Relaxed surfaces of In3Se4S (Cm)

Miller indices refer to the conventional cell with roughly a = 21.7 Å, b = 3.9 Å, c = 15.2 Å, beta = 90.8°. A slab's termination, or an adsorbate's site, needn't be the most stable one. Unless it was free, the lattice is the bulk crystal's, which may come from another functional.

A (001) slab (9 In, 3 S and 12 Se atoms), relaxed in RPBE with the first 12 atoms held:
24
Lattice="3.9227 0 0 -1.9614 10.8254 0 0 0 27.0484" pbc="T T F"
Se 0 5.496 3.223
Se 1.961 9.296 3.685
Se 0 1.924 4.547
In 0 7.743 4.756
In 1.961 4.91 5.007
In 1.961 10.564 6.07
Se 0 3.383 6.39
Se 1.961 6.983 6.644
Se 0 10.381 7.71
Se 1.961 4.397 11.927
Se 0 0.867 11.994
Se 0 8.095 11.996
In 0 5.701 13.197
In 1.961 2.102 13.294
In 1.961 9.344 13.285
S 0 5.516 15.634
S 1.961 1.902 15.719
S 1.961 9.136 15.715
In 1.961 6.581 17.248
In 0 2.954 17.343
In 0 10.169 17.363
Se 0 0.612 18.718
Se 1.961 4.248 18.663
Se 0 7.798 18.669

A (001) slab with CO2H added as an adsorbate (1 C, 1 H, 18 In, 2 O, 6 S and 24 Se atoms), relaxed in RPBE with the first 24 atoms held:
52
Lattice="7.8454 0 0 -1.9614 10.8254 0 0 0 27.0484" pbc="T T F"
Se 0 0.62 5.865
Se 3.923 0.62 5.865
Se 1.961 4.262 5.931
Se 5.884 4.262 5.931
Se 0 7.801 5.933
Se 3.923 7.801 5.933
In 0 2.961 7.243
In 3.923 2.961 7.243
In 0 10.18 7.224
In 3.923 10.18 7.224
In 1.961 6.587 7.362
In 5.884 6.587 7.362
S 1.961 1.906 8.864
S 5.884 1.906 8.864
S 1.961 9.149 8.876
S 5.884 9.149 8.876
S 0 5.526 8.973
S 3.923 5.526 8.973
In 1.961 2.1 11.289
In 5.884 2.1 11.289
In 1.961 9.352 11.305
In 5.884 9.352 11.305
In 0 5.714 11.415
In 3.923 5.714 11.415
Se 0 0.863 12.596
Se 3.923 0.863 12.596
Se 0 8.101 12.619
Se 3.923 8.102 12.619
Se 1.961 4.417 12.659
Se 5.884 4.417 12.659
Se 3.96 10.362 17.022
Se -0.012 10.077 17.074
Se 5.908 6.753 18.02
Se 0.098 3.277 18.324
Se 3.905 3.278 18.303
Se 2.009 7.06 18.263
In 1.967 10.622 18.572
In 5.896 10.554 18.671
In 5.929 4.666 19.674
In 1.993 4.814 19.739
In -0.115 7.545 19.888
In 4.111 7.518 19.94
Se 0.163 1.853 20.219
Se 3.802 1.853 20.191
Se 5.912 9.169 21.028
Se 2.03 9.095 21.057
Se 3.999 5.319 21.501
Se 0.001 5.381 21.495
H 3.972 9.909 22.754
C 2.068 10.194 22.797
O 3.294 10.327 23.329
O 1.065 10.633 23.282

A (001) slab (18 In, 6 S and 24 Se atoms), relaxed in RPBE with the first 24 atoms held:
48
Lattice="7.8454 0 0 -1.9614 10.8254 0 0 0 27.0484" pbc="T T F"
Se 0 0.62 5.865
Se 3.923 0.62 5.865
Se 1.961 4.262 5.931
Se 5.884 4.262 5.931
Se 0 7.801 5.933
Se 3.923 7.801 5.933
In 0 2.961 7.243
In 3.923 2.961 7.243
In 0 10.18 7.224
In 3.923 10.18 7.224
In 1.961 6.587 7.362
In 5.884 6.587 7.362
S 1.961 1.906 8.864
S 5.884 1.906 8.864
S 1.961 9.149 8.876
S 5.884 9.149 8.876
S 0 5.526 8.973
S 3.923 5.526 8.973
In 1.961 2.1 11.289
In 5.884 2.1 11.289
In 1.961 9.352 11.305
In 5.884 9.352 11.305
In 0 5.714 11.415
In 3.923 5.714 11.415
Se 0 0.862 12.599
Se 3.923 0.862 12.599
Se 0 8.102 12.622
Se 3.923 8.102 12.623
Se 1.961 4.417 12.662
Se 5.884 4.417 12.662
Se 0.168 9.93 17.256
Se 6.022 0.08 17.491
Se 6.1 6.646 18.628
Se 2.22 6.859 18.605
Se 4.033 3.241 18.925
Se 0.298 3.286 18.881
In 2.082 10.193 18.933
In -1.754 10.281 18.883
In 2.171 4.843 20.313
In 6.071 4.689 20.39
In 0.173 7.567 20.419
Se 3.451 1.643 20.546
Se 0.82 1.683 20.516
In 4.125 7.56 20.486
Se 2.124 9.226 21.433
Se 6.044 9.238 21.353
Se 0.204 5.406 22.094
Se 4.115 5.396 22.132
